Relaxed structures from a DFT study of these cases:
- an S vacancy with added 2 F near the interface of amorphous SiO2 on monolayer MoS2
- an S vacancy near the interface of amorphous SiO2 on monolayer MoS2

They can include metastable forms and reference structures, such as a clean host or a free molecule. Learned potentials proposed many of the starting structures, and made any amorphous part.

A periodic cell (F2H8Mo16O86S31Si41, charge -2), relaxed in r2SCAN+rVV10:
184
Lattice="12.6898 0 0 0 10.9897 0 0 0 22.2049" pbc="T T T"
S 7.01 0.002 1.524
S 5.49 2.727 1.524
S 7.025 5.439 1.55
S 2.262 8.169 1.544
S 5.43 8.2 1.511
S 8.609 8.21 1.526
S 11.746 8.172 1.516
S 0.634 10.906 1.523
S 10.169 10.979 1.523
S 3.794 0.026 1.567
S 8.622 2.721 1.557
S 11.807 2.701 1.564
S 10.235 5.417 1.57
S 0.755 5.411 1.674
S 3.804 5.404 1.657
S 2.261 2.776 1.753
Mo 0.611 1.658 3.118
Mo 7.029 1.832 3.119
Mo 10.204 1.814 3.111
Mo 3.988 1.9 3.127
Mo 5.487 4.516 3.142
Mo 8.62 4.543 3.112
Mo 0.642 7.324 3.111
Mo 3.866 7.309 3.104
Mo 7.035 7.293 3.074
Mo 10.181 7.276 3.089
Mo 2.196 9.982 3.088
Mo 5.433 10.045 3.05
Mo 11.724 10 3.073
Mo 8.588 10.053 3.072
Mo 11.792 4.528 3.164
Mo 2.285 4.585 3.385
F 2.202 1.88 4.353
S 5.462 8.238 4.614
S 8.596 8.217 4.626
S 10.162 10.947 4.628
S 3.87 10.952 4.589
S 7.001 10.954 4.628
S 8.624 2.72 4.68
S 11.824 2.687 4.685
S 7.056 5.484 4.668
S 10.179 5.464 4.673
S 0.58 5.592 4.723
S 3.993 5.58 4.717
S 2.26 8.2 4.665
S 11.722 8.206 4.654
S 0.594 10.832 4.654
S 5.468 2.747 4.764
F 2.241 3.835 5.283
H 10.938 1.02 6.532
H 4.865 8.993 6.638
H 11.625 6.575 6.914
O 11.028 1.246 7.466
O 4.615 9.35 7.503
H 10.229 8.221 7.62
O 10.979 3.968 7.699
O 11.079 6.641 7.71
O 9.692 9.032 7.665
O 0.634 2.715 7.895
O 7.223 9.863 7.979
Si 11.695 2.567 8.069
Si 5.688 10.077 8.443
O 5.309 0.655 8.619
Si 10.879 5.3 8.608
Si 8.457 9.076 8.678
O 3.145 2.178 8.823
Si 1.59 2.369 9.16
O 7.993 7.596 9.165
O 9.404 5.378 9.272
Si 4.601 1.826 9.447
O 5.57 3.111 9.439
O 6.678 5.392 9.498
O 11.479 2.343 9.695
O 12.051 5.226 9.729
O 0.999 0.967 9.795
Si 8.076 6.14 9.808
O 5.613 9.421 9.927
O 8.828 9.855 10.051
O 1.38 3.534 10.3
Si 5.59 4.488 10.268
O 4.098 5.095 10.264
O 1.721 6.122 10.441
O 11.28 10.795 10.438
Si 12.209 1.126 10.468
Si 0.642 4.929 10.652
O 3.847 7.62 10.684
O 4.443 1.501 11.036
Si 3.216 6.198 11.031
Si 9.759 10.726 10.992
O 9.157 1.253 11.103
Si 4.615 8.954 11.076
O 8.15 6.089 11.435
O 3.489 10.089 11.35
O 5.924 4.354 11.863
O 12.505 1.509 12.025
O 10.609 5.999 11.995
Si 3.798 0.496 12.11
O 9.195 3.678 12.182
O 0.244 5.02 12.249
O 7.04 2.133 12.413
Si 8.664 2.154 12.351
Si 9.197 5.302 12.366
O 5.519 8.747 12.417
O 0.798 10.096 12.514
O 9.761 10.098 12.502
O 2.436 1.154 12.669
O 3.188 5.977 12.654
O 12.584 7.63 12.747
Si 0.904 0.69 12.886
Si 11.948 6.148 12.883
Si 6.124 3.299 13.058
O 4.848 0.123 13.297
Si 0.752 8.789 13.458
Si 5.84 9.854 13.56
O 7.366 10.349 13.553
O 9.143 1.348 13.697
O 4.722 2.794 13.706
O 2.269 8.238 13.692
Si 8.928 10.714 13.757
O 8.944 5.601 13.927
Si 2.85 6.757 14.029
O 6.95 3.912 14.323
O 0.528 0.894 14.437
O 11.489 5.998 14.437
O 1.689 6.032 14.928
O 4.221 6.867 14.901
O 0.118 9.293 14.88
O 5.56 9.173 14.99
Si 9.989 6.054 15.069
O 9.467 10.101 15.135
Si 4.136 2.862 15.222
O 2.886 3.851 15.228
O 9.421 7.495 15.529
Si 0.358 10.745 15.575
O 3.652 1.413 15.741
Si 6.844 3.69 15.928
Si 4.88 7.993 15.856
Si 1.895 4.841 16.017
O 5.269 3.453 16.225
Si 9.329 8.939 16.247
O 10.012 5.016 16.306
O 7.663 2.36 16.394
O 1.729 10.699 16.421
O 11.857 0.252 16.5
O 0.588 3.98 16.485
O 7.458 4.931 16.777
O 3.716 8.67 16.753
O 6.017 7.426 16.879
Si 2.747 0.844 16.956
O 7.923 9.187 17.04
O 10.594 8.977 17.23
O 2.552 5.443 17.376
O 9.683 1.131 17.549
Si 8.928 4.924 17.512
O 1.927 2.037 17.662
Si 8.432 2.105 17.814
Si 11.236 0.865 17.852
Si 0.683 3.068 17.856
Si 6.761 8.448 17.929
O 3.705 0.085 18.006
O 12.028 2.243 18.191
Si 3.919 9.473 18.153
O 9.035 3.531 18.317
O 9.242 6.163 18.464
O 5.521 9.35 18.517
O 0.066 8.565 18.653
Si 11.234 9.127 18.709
H 6.762 0.887 18.754
O 7.441 1.537 18.947
Si 2.186 5.271 18.966
O 11.333 10.731 19.021
O 1.057 4.087 19.053
O 2.792 8.89 19.146
O 7.524 7.881 19.224
O 1.552 6.623 19.554
Si 8.973 7.245 19.64
Si 1.361 8.227 19.599
O 3.558 4.873 19.709
O 10.192 8.338 19.673
H 3.599 4.858 20.671
O 8.868 6.461 21.023
O 0.925 8.79 21.029
H 1.472 8.638 21.819
H 8.84 6.952 21.857

A periodic cell (F2H8Mo16O86S31Si41, charge -2), relaxed in r2SCAN+rVV10:
184
Lattice="12.6898 0 0 0 10.9897 0 0 0 22.2049" pbc="T T T"
S 7.02 0.009 1.524
S 5.5 2.734 1.524
S 7.036 5.446 1.55
S 2.272 8.177 1.544
S 5.441 8.207 1.511
S 8.62 8.217 1.526
S 11.757 8.179 1.516
S 0.644 10.913 1.523
S 10.179 10.986 1.523
S 3.804 0.034 1.568
S 8.632 2.727 1.557
S 11.818 2.708 1.564
S 10.246 5.424 1.57
S 0.766 5.418 1.675
S 3.814 5.412 1.657
S 2.271 2.784 1.754
Mo 0.622 1.665 3.118
Mo 7.04 1.839 3.119
Mo 10.215 1.821 3.111
Mo 3.998 1.908 3.128
Mo 5.498 4.523 3.141
Mo 8.631 4.55 3.112
Mo 0.653 7.332 3.112
Mo 3.876 7.317 3.105
Mo 7.045 7.3 3.074
Mo 10.192 7.282 3.089
Mo 2.207 9.99 3.089
Mo 11.735 10.007 3.074
Mo 5.444 10.052 3.05
Mo 8.599 10.06 3.071
Mo 11.803 4.535 3.164
Mo 2.296 4.592 3.386
F 2.211 1.888 4.355
S 5.473 8.245 4.614
S 8.606 8.224 4.626
S 3.881 10.96 4.59
S 7.012 10.961 4.628
S 10.172 10.954 4.628
S 8.634 2.726 4.679
S 11.834 2.694 4.686
S 7.067 5.491 4.668
S 10.19 5.471 4.673
S 0.59 5.599 4.723
S 4.004 5.587 4.717
S 2.27 8.208 4.666
S 11.733 8.213 4.655
S 0.604 10.839 4.655
S 5.479 2.755 4.764
F 2.252 3.843 5.285
H 10.944 1.012 6.533
H 4.863 8.982 6.646
H 11.626 6.574 6.914
O 11.025 1.245 7.465
O 4.616 9.332 7.515
H 10.226 8.218 7.62
O 10.975 3.967 7.699
O 11.079 6.64 7.708
O 9.687 9.027 7.664
O 0.631 2.715 7.894
O 7.222 9.864 7.982
Si 11.692 2.566 8.069
Si 5.686 10.074 8.446
O 5.302 0.652 8.61
Si 10.877 5.299 8.607
Si 8.454 9.073 8.679
O 3.141 2.179 8.82
Si 1.586 2.37 9.159
O 7.984 7.593 9.163
O 9.402 5.379 9.271
Si 4.596 1.821 9.444
O 5.568 3.105 9.441
O 6.676 5.386 9.497
O 11.475 2.342 9.694
O 12.049 5.226 9.728
O 0.996 0.968 9.795
Si 8.071 6.138 9.807
O 5.614 9.431 9.936
O 8.829 9.847 10.053
O 1.378 3.535 10.299
Si 5.587 4.482 10.268
O 4.094 5.087 10.264
O 1.72 6.123 10.44
O 11.277 10.795 10.438
Si 12.206 1.126 10.468
Si 0.64 4.93 10.651
O 3.856 7.613 10.677
O 4.436 1.491 11.03
Si 3.216 6.195 11.029
Si 9.756 10.723 10.993
O 9.151 1.248 11.103
Si 4.614 8.95 11.078
O 8.146 6.087 11.434
O 3.482 10.078 11.355
O 5.92 4.351 11.863
O 12.502 1.51 12.025
O 10.605 5.994 11.994
Si 3.793 0.489 12.109
O 9.188 3.674 12.18
O 0.243 5.02 12.248
O 7.034 2.129 12.412
Si 8.658 2.15 12.35
Si 9.192 5.298 12.365
O 5.515 8.741 12.421
O 0.791 10.094 12.514
O 9.758 10.096 12.504
O 2.432 1.149 12.669
O 3.186 5.977 12.651
O 12.576 7.629 12.746
Si 0.9 0.688 12.886
Si 11.943 6.145 12.882
Si 6.119 3.296 13.058
O 4.846 0.12 13.295
Si 0.746 8.787 13.457
Si 5.836 9.851 13.562
O 7.363 10.344 13.555
O 9.137 1.345 13.697
O 4.717 2.792 13.705
O 2.263 8.236 13.69
Si 8.924 10.712 13.758
O 8.94 5.598 13.926
Si 2.845 6.755 14.027
O 6.946 3.907 14.323
O 0.523 0.891 14.436
O 11.484 5.995 14.436
O 1.684 6.029 14.924
O 4.215 6.866 14.901
O 0.113 9.291 14.88
O 5.553 9.174 14.992
Si 9.984 6.052 15.068
O 9.464 10.1 15.136
Si 4.131 2.859 15.221
O 2.88 3.848 15.227
O 9.417 7.494 15.527
Si 0.353 10.743 15.574
O 3.649 1.411 15.741
Si 6.839 3.687 15.928
Si 4.874 7.991 15.857
Si 1.89 4.839 16.015
O 5.264 3.451 16.224
Si 9.325 8.937 16.247
O 10.007 5.015 16.306
O 7.657 2.357 16.395
O 1.725 10.696 16.42
O 11.853 0.249 16.5
O 0.583 3.977 16.484
O 7.454 4.928 16.777
O 3.71 8.666 16.755
O 6.012 7.424 16.879
Si 2.743 0.841 16.955
O 7.918 9.184 17.039
O 10.589 8.973 17.23
O 2.546 5.443 17.373
O 9.679 1.129 17.548
Si 8.924 4.921 17.512
O 1.922 2.035 17.66
Si 8.428 2.102 17.814
Si 11.232 0.863 17.852
Si 0.679 3.066 17.855
Si 6.756 8.445 17.928
O 3.701 0.083 18.005
O 12.024 2.24 18.191
Si 3.914 9.471 18.154
O 9.031 3.528 18.317
O 9.237 6.16 18.465
O 5.516 9.348 18.517
O 0.062 8.562 18.654
Si 11.23 9.125 18.709
H 6.757 0.886 18.754
O 7.439 1.532 18.947
Si 2.182 5.269 18.964
O 11.328 10.728 19.021
O 1.053 4.085 19.052
O 2.788 8.889 19.148
O 7.519 7.878 19.223
O 1.549 6.621 19.555
Si 8.968 7.243 19.64
Si 1.356 8.225 19.599
O 3.556 4.871 19.704
O 10.187 8.336 19.674
H 3.599 4.857 20.665
O 8.863 6.46 21.024
O 0.92 8.787 21.03
H 1.47 8.639 21.819
H 8.837 6.953 21.858

A periodic cell (F2H8Mo16O86S31Si41, charge -2), relaxed in r2SCAN+rVV10:
184
Lattice="12.6898 0 0 0 10.9897 0 0 0 22.2049" pbc="T T T"
S 2.249 2.682 1.449
S 0.609 5.482 1.371
S 3.884 5.463 1.369
S 5.404 2.644 1.492
S 11.793 2.648 1.491
S 8.598 2.667 1.512
S 7.02 5.413 1.473
S 10.174 5.417 1.483
S 2.257 8.191 1.471
S 5.446 8.193 1.457
S 8.598 8.189 1.497
S 11.742 8.193 1.468
S 3.845 10.948 1.47
S 7.012 10.939 1.499
S 10.18 10.937 1.5
S 0.646 10.954 1.483
Mo 2.237 4.584 2.818
Mo 0.722 1.767 3.048
Mo 3.787 1.756 3.041
Mo 5.404 4.512 2.998
Mo 8.596 4.51 3.047
Mo 11.791 4.522 2.996
Mo 7.009 7.25 3.026
Mo 0.649 7.263 2.992
Mo 3.852 7.257 2.981
Mo 10.184 7.255 3.037
Mo 2.25 10.02 3.016
Mo 5.423 10.006 3.035
Mo 11.763 10.002 3.044
Mo 6.995 1.762 3.066
Mo 10.203 1.764 3.066
Mo 8.593 10.016 3.053
F 2.265 2.227 4.458
S 0.729 5.374 4.519
S 3.761 5.368 4.503
S 2.255 8.163 4.547
S 5.361 2.702 4.592
S 8.6 2.682 4.614
S 11.837 2.718 4.576
S 6.983 5.416 4.579
S 10.206 5.417 4.579
S 5.413 8.146 4.564
S 8.589 8.164 4.594
S 11.78 8.153 4.592
S 0.671 10.922 4.59
S 3.823 10.925 4.575
S 6.995 10.919 4.614
S 10.184 10.917 4.606
H 4.947 8.963 6.683
H 11.665 6.699 7.042
O 10.912 1.459 7.136
O 4.68 9.717 7.222
H 10.876 0.553 7.458
F 2.097 1.092 7.532
O 10.833 4.013 7.657
O 10.969 6.691 7.709
H 10.209 8.373 7.682
O 9.696 9.199 7.741
O 0.497 2.848 7.794
Si 11.606 2.631 8.019
O 7.208 9.963 8.046
Si 5.641 10.166 8.431
Si 10.817 5.324 8.602
Si 8.431 9.166 8.743
O 5.284 0.699 8.803
Si 1.645 2.097 8.76
O 3.233 2.453 9.074
O 8.008 7.654 9.131
O 9.352 5.415 9.284
O 6.651 5.495 9.545
O 0.91 0.864 9.632
Si 4.629 1.93 9.614
O 11.357 2.29 9.609
O 5.704 3.142 9.598
O 12.01 5.217 9.673
O 5.422 9.215 9.725
Si 8.061 6.217 9.829
O 1.211 3.329 10.138
O 8.771 9.884 10.149
O 4.141 5.142 10.321
Si 12.211 1.148 10.381
Si 5.63 4.551 10.364
O 1.694 5.959 10.379
O 11.238 10.818 10.392
Si 0.615 4.734 10.543
O 3.645 7.641 10.824
Si 4.533 8.944 11.024
Si 9.761 10.768 11.032
O 9.139 1.285 11.139
Si 3.129 6.143 11.059
O 4.517 1.578 11.204
O 3.517 10.171 11.303
O 8.152 6.183 11.453
O 12.513 1.48 11.95
O 5.959 4.452 11.966
O 10.609 6.025 11.954
Si 3.807 0.519 12.171
O 9.17 3.724 12.173
O 0.202 4.904 12.16
O 5.563 8.807 12.284
Si 8.655 2.198 12.377
Si 9.198 5.35 12.35
O 7.033 2.18 12.455
O 0.811 10.053 12.491
O 9.808 10.154 12.545
O 2.42 1.126 12.726
O 3.07 5.885 12.678
O 12.657 7.553 12.707
Si 0.877 0.658 12.841
Si 11.984 6.077 12.801
Si 6.141 3.348 13.121
O 4.817 0.074 13.372
Si 0.767 8.745 13.434
Si 5.862 9.83 13.508
O 7.377 10.372 13.525
O 9.131 1.393 13.729
O 2.283 8.206 13.721
O 4.749 2.838 13.786
Si 8.93 10.756 13.775
O 8.957 5.636 13.916
Si 2.817 6.704 14.043
O 0.419 0.86 14.378
O 6.991 3.923 14.392
O 11.527 5.938 14.368
O 4.223 6.778 14.868
O 5.639 9.036 14.889
O 0.109 9.254 14.852
O 1.677 6.016 14.998
Si 10.047 6.054 15.026
O 9.448 10.133 15.159
Si 4.179 2.889 15.304
O 2.906 3.846 15.338
O 9.522 7.509 15.499
Si 0.361 10.716 15.524
O 3.741 1.426 15.815
Si 4.906 7.918 15.786
Si 6.882 3.708 15.99
Si 1.896 4.84 16.091
Si 9.329 8.934 16.231
O 5.308 3.497 16.307
O 10.065 5.019 16.27
O 1.783 10.693 16.29
O 11.932 0.202 16.549
O 7.676 2.367 16.473
O 0.602 3.962 16.567
O 3.748 8.65 16.653
O 7.522 4.938 16.836
O 6.012 7.348 16.843
Si 2.771 0.798 16.941
O 7.902 9.116 16.997
O 10.554 8.998 17.261
Si 9.02 4.918 17.501
O 2.536 5.458 17.458
O 9.738 1.099 17.563
O 1.934 1.964 17.68
Si 8.515 2.092 17.843
Si 11.288 0.824 17.881
Si 0.719 3.017 17.907
Si 6.75 8.376 17.89
O 3.668 10.982 18.013
Si 3.916 9.382 18.091
O 12.06 2.203 18.25
O 9.142 3.525 18.309
O 9.357 6.146 18.465
O 5.495 9.234 18.505
O 0.037 8.49 18.633
Si 11.224 9.105 18.722
O 7.612 1.392 18.983
Si 2.181 5.25 19.042
O 1.122 4.005 19.126
O 2.782 8.743 19.051
O 11.371 10.697 19.062
H 6.722 1.699 19.161
O 7.532 7.799 19.175
Si 8.991 7.217 19.617
Si 1.339 8.174 19.567
O 1.48 6.563 19.656
O 10.186 8.333 19.709
O 3.568 4.918 19.8
H 3.626 5.048 20.753
O 8.855 6.43 21.003
O 0.949 8.858 20.966
H 1.518 8.725 21.741
H 8.806 6.941 21.822

A periodic cell (F2H8Mo16O86S31Si41, charge -2), relaxed in r2SCAN+rVV10:
184
Lattice="12.6898 0 0 0 10.9897 0 0 0 22.2049" pbc="T T T"
S 8.596 2.711 1.517
S 10.151 5.454 1.549
S 10.184 10.937 1.546
S 11.852 2.716 1.602
S 3.784 5.405 1.602
S 6.943 5.407 1.583
S 0.627 5.5 1.57
S 2.249 8.202 1.624
S 5.379 8.168 1.584
S 8.557 8.184 1.554
S 11.727 8.205 1.569
S 0.643 10.892 1.551
S 6.977 10.933 1.56
S 3.811 0.007 1.69
S 5.34 2.641 1.687
S 2.301 2.67 1.788
Mo 7.066 1.78 3.115
Mo 10.173 1.796 3.07
Mo 8.578 4.524 3.105
Mo 11.729 4.617 3.123
Mo 0.616 7.312 3.14
Mo 6.986 7.254 3.118
Mo 10.135 7.278 3.117
Mo 5.421 9.987 3.147
Mo 8.579 10.018 3.099
Mo 11.767 10.018 3.136
Mo 0.687 1.605 3.161
Mo 5.394 4.507 3.188
Mo 2.143 4.643 3.174
Mo 3.82 7.224 3.161
Mo 2.194 10.01 3.185
Mo 3.866 1.74 3.404
F 1.544 3.155 4.403
S 11.746 2.685 4.609
S 10.159 10.96 4.633
S 5.599 2.692 4.735
S 8.639 2.701 4.663
S 3.787 5.397 4.743
S 7.011 5.438 4.691
S 10.127 5.46 4.677
S 0.561 5.557 4.718
S 5.418 8.146 4.684
S 2.225 8.166 4.713
S 8.56 8.196 4.664
S 11.708 8.207 4.69
S 7.024 10.933 4.669
S 3.866 10.772 4.756
S 0.658 10.898 4.802
F 3.255 2.184 5.307
H 10.984 1.056 6.509
H 4.845 8.901 6.739
H 11.629 6.623 6.912
O 11.036 1.275 7.448
H 10.229 8.236 7.616
O 4.622 9.251 7.614
O 10.989 3.995 7.69
O 11.079 6.669 7.706
O 9.681 9.039 7.655
O 0.64 2.748 7.881
O 7.221 9.872 7.997
Si 11.701 2.592 8.059
Si 5.691 10.068 8.484
O 5.282 0.644 8.592
Si 10.89 5.325 8.602
Si 8.458 9.079 8.681
O 3.146 2.203 8.811
Si 1.593 2.39 9.147
O 7.985 7.599 9.163
O 9.417 5.394 9.27
Si 4.594 1.821 9.43
O 5.579 3.096 9.434
O 6.692 5.378 9.486
O 11.481 2.362 9.684
O 12.068 5.256 9.717
O 0.999 0.988 9.778
Si 8.08 6.142 9.803
O 5.654 9.479 9.999
O 8.845 9.846 10.056
O 1.385 3.553 10.289
Si 5.6 4.477 10.256
O 4.108 5.087 10.251
O 1.743 6.141 10.431
O 11.285 10.813 10.435
Si 12.212 1.145 10.457
Si 0.657 4.953 10.641
O 3.901 7.614 10.666
O 4.429 1.484 11.015
Si 3.241 6.203 11.018
Si 9.766 10.73 10.993
O 9.156 1.254 11.101
Si 4.632 8.955 11.105
O 8.15 6.091 11.431
O 3.483 10.068 11.375
O 5.931 4.352 11.851
O 12.513 1.529 12.013
O 10.61 5.992 11.986
Si 3.796 0.491 12.107
O 9.188 3.679 12.181
O 0.257 5.041 12.237
Si 8.661 2.153 12.348
O 7.037 2.129 12.408
Si 9.195 5.303 12.363
O 5.51 8.735 12.461
O 0.788 10.107 12.505
O 9.764 10.105 12.505
O 3.206 5.99 12.641
O 2.437 1.153 12.672
O 12.569 7.644 12.732
Si 0.901 0.7 12.88
Si 11.948 6.156 12.872
Si 6.126 3.301 13.049
O 4.86 0.137 13.288
Si 0.744 8.798 13.444
Si 5.836 9.863 13.582
O 7.369 10.339 13.575
O 9.139 1.351 13.697
O 4.723 2.802 13.695
O 2.26 8.242 13.675
Si 8.931 10.717 13.762
O 8.947 5.608 13.923
Si 2.852 6.767 14.015
O 6.954 3.916 14.312
O 0.512 0.902 14.428
O 11.493 6.005 14.428
O 1.693 6.033 14.908
O 4.217 6.886 14.895
O 0.114 9.299 14.87
O 5.53 9.212 15.021
Si 9.994 6.063 15.064
O 9.481 10.11 15.139
Si 4.139 2.869 15.211
O 2.878 3.844 15.213
O 9.429 7.505 15.523
Si 0.359 10.749 15.565
O 3.671 1.418 15.737
Si 6.844 3.702 15.918
Si 4.865 8.005 15.865
Si 1.895 4.843 15.999
O 5.268 3.474 16.212
Si 9.335 8.946 16.248
O 10.017 5.028 16.302
O 7.657 2.37 16.388
O 1.744 10.7 16.389
O 11.872 0.248 16.51
O 0.586 3.987 16.475
O 7.462 4.942 16.764
O 3.697 8.652 16.778
Si 2.753 0.845 16.94
O 6.014 7.435 16.875
O 7.923 9.194 17.032
O 10.594 8.978 17.238
O 2.56 5.444 17.355
O 9.689 1.147 17.529
Si 8.929 4.935 17.504
O 1.923 2.036 17.639
Si 11.238 0.873 17.85
Si 8.435 2.114 17.803
Si 0.686 3.073 17.843
Si 6.758 8.459 17.923
O 3.699 0.087 18
O 12.031 2.251 18.187
Si 3.911 9.476 18.164
O 9.033 3.541 18.309
O 9.238 6.174 18.459
O 5.517 9.359 18.514
H 6.767 0.892 18.737
O 0.065 8.584 18.676
Si 11.23 9.138 18.72
O 7.451 1.535 18.936
Si 2.197 5.276 18.945
O 1.073 4.088 19.039
O 11.318 10.743 19.025
O 7.52 7.893 19.218
O 2.789 8.912 19.174
O 1.56 6.627 19.53
Si 8.966 7.253 19.637
Si 1.361 8.229 19.614
O 3.573 4.886 19.687
O 10.186 8.345 19.681
H 3.618 4.879 20.648
O 8.846 6.465 21.016
O 0.923 8.751 21.058
H 8.829 6.946 21.856
H 1.464 8.608 21.853

A periodic cell (F2H8Mo16O86S31Si41, charge -2), relaxed in r2SCAN+rVV10:
184
Lattice="12.6898 0 0 0 10.9897 0 0 0 22.2049" pbc="T T T"
S 5.487 2.754 1.404
S 3.834 10.911 1.417
S 0.645 0.04 1.54
S 2.237 2.743 1.491
S 8.613 2.746 1.492
S 11.783 2.733 1.523
S 0.685 5.493 1.538
S 3.779 5.464 1.528
S 7.004 5.483 1.5
S 10.19 5.496 1.525
S 5.401 8.192 1.506
S 8.593 8.23 1.529
S 11.765 8.26 1.548
S 7.01 10.965 1.49
S 10.189 10.987 1.523
S 2.246 8.226 1.559
Mo 3.896 1.8 2.85
Mo 7.008 1.829 3.022
Mo 5.415 4.539 3.029
Mo 5.405 10.046 3.029
Mo 10.168 1.832 3.072
Mo 0.682 1.876 3.094
Mo 2.214 4.516 3.1
Mo 8.589 4.569 3.06
Mo 11.765 4.582 3.071
Mo 0.654 7.334 3.099
Mo 3.824 7.295 3.091
Mo 6.992 7.304 3.064
Mo 10.179 7.324 3.089
Mo 2.255 10.093 3.06
Mo 8.587 10.07 3.062
Mo 11.765 10.099 3.102
S 3.823 0.098 4.54
F 1.843 2.963 4.531
S 0.703 0.045 4.646
S 6.975 -0.001 4.591
S 10.149 0.003 4.628
S 5.334 2.705 4.551
S 8.562 2.74 4.619
S 11.757 2.76 4.608
S 3.831 5.417 4.629
S 0.652 5.492 4.644
S 6.98 5.465 4.607
S 10.166 5.483 4.629
S 5.41 8.235 4.624
S 8.569 8.236 4.625
S 2.256 8.264 4.641
S 11.758 8.256 4.656
H 11.741 6.636 7.048
O 11.059 1.381 7.163
O 4.58 9.784 7.157
H 3.304 10.268 7.261
H 11.089 0.445 7.386
F 2.352 10.647 7.36
O 11.045 3.947 7.668
H 10.25 8.376 7.658
O 9.734 9.195 7.722
O 11.085 6.63 7.756
O 0.691 2.656 7.899
O 7.185 9.842 7.929
Si 11.749 2.538 8.036
Si 5.594 10.092 8.289
Si 10.9 5.256 8.613
Si 8.417 9.127 8.663
O 5.459 0.644 8.886
O 3.196 2.131 8.889
O 8.116 7.59 9.094
Si 1.63 2.266 9.174
O 9.414 5.313 9.251
O 5.563 3.186 9.441
Si 4.661 1.849 9.54
O 6.705 5.438 9.49
O 11.475 2.258 9.638
O 5.449 9.14 9.636
O 12.052 5.133 9.746
O 0.989 0.884 9.798
Si 8.122 6.151 9.775
O 8.726 9.893 10.066
O 1.373 3.433 10.321
Si 5.609 4.555 10.275
O 4.151 5.236 10.269
O 1.701 6.033 10.444
O 11.228 10.755 10.383
Si 12.2 1.06 10.45
Si 0.643 4.831 10.671
O 3.619 7.723 10.875
Si 4.577 8.995 10.947
Si 9.715 10.73 10.98
O 9.166 1.275 11.103
Si 3.169 6.215 11.076
O 4.474 1.689 11.159
O 3.584 10.251 11.206
O 8.196 6.123 11.404
O 5.936 4.398 11.873
O 12.473 1.436 12.01
O 10.642 6.012 11.985
Si 3.825 0.573 12.114
O 9.218 3.699 12.17
O 5.592 8.865 12.228
O 0.237 4.944 12.267
Si 9.223 5.324 12.344
O 7.056 2.171 12.426
Si 8.679 2.179 12.351
O 0.844 10.056 12.512
O 9.753 10.109 12.491
O 2.424 1.158 12.669
O 3.131 5.9 12.686
O 12.653 7.579 12.75
Si 0.907 0.656 12.871
Si 11.978 6.114 12.883
Si 6.126 3.331 13.061
O 4.822 0.119 13.322
Si 0.793 8.756 13.466
Si 5.854 9.863 13.473
O 7.367 10.403 13.546
O 9.166 1.369 13.693
O 4.734 2.819 13.731
O 2.307 8.212 13.731
Si 8.932 10.738 13.748
O 8.954 5.622 13.904
Si 2.844 6.711 14.052
O 6.95 3.945 14.333
O 0.512 0.867 14.418
O 11.499 5.986 14.434
O 5.6 9.067 14.848
O 4.228 6.791 14.907
O 0.134 9.269 14.877
O 1.676 6.023 14.973
Si 9.996 6.055 15.054
O 9.478 10.108 15.118
Si 4.152 2.872 15.247
O 2.899 3.857 15.277
O 9.434 7.497 15.522
Si 0.366 10.727 15.563
O 3.667 1.421 15.759
Si 4.91 7.961 15.789
Si 6.857 3.698 15.932
Si 1.894 4.836 16.058
Si 9.333 8.945 16.226
O 5.29 3.449 16.253
O 10.014 5.013 16.288
O 7.687 2.364 16.377
O 1.742 10.695 16.404
O 11.876 0.232 16.505
O 0.592 3.965 16.521
O 3.765 8.698 16.667
O 7.471 4.927 16.8
O 6.038 7.415 16.836
Si 2.754 0.835 16.958
O 7.922 9.197 17.009
O 10.585 8.978 17.226
O 2.539 5.442 17.424
O 9.694 1.109 17.541
Si 8.951 4.91 17.508
O 1.932 2.015 17.686
Si 8.451 2.094 17.795
Si 11.247 0.845 17.851
Si 0.69 3.046 17.884
Si 6.77 8.436 17.889
O 3.705 0.061 18.005
Si 3.933 9.447 18.098
O 12.032 2.221 18.209
O 9.069 3.512 18.305
O 9.283 6.134 18.477
O 5.527 9.322 18.491
O 0.065 8.54 18.639
H 6.743 0.916 18.707
Si 11.236 9.114 18.7
O 7.451 1.527 18.922
Si 2.171 5.258 19.01
O 11.343 10.713 19.025
O 1.059 4.058 19.09
O 2.804 8.816 19.062
O 7.54 7.86 19.177
O 1.521 6.602 19.606
Si 8.981 7.234 19.623
Si 1.368 8.212 19.572
O 10.201 8.325 19.672
O 3.544 4.876 19.763
H 3.586 4.901 20.724
O 8.843 6.477 21.02
O 0.977 8.848 20.989
H 8.795 6.992 21.838
H 1.525 8.694 21.776
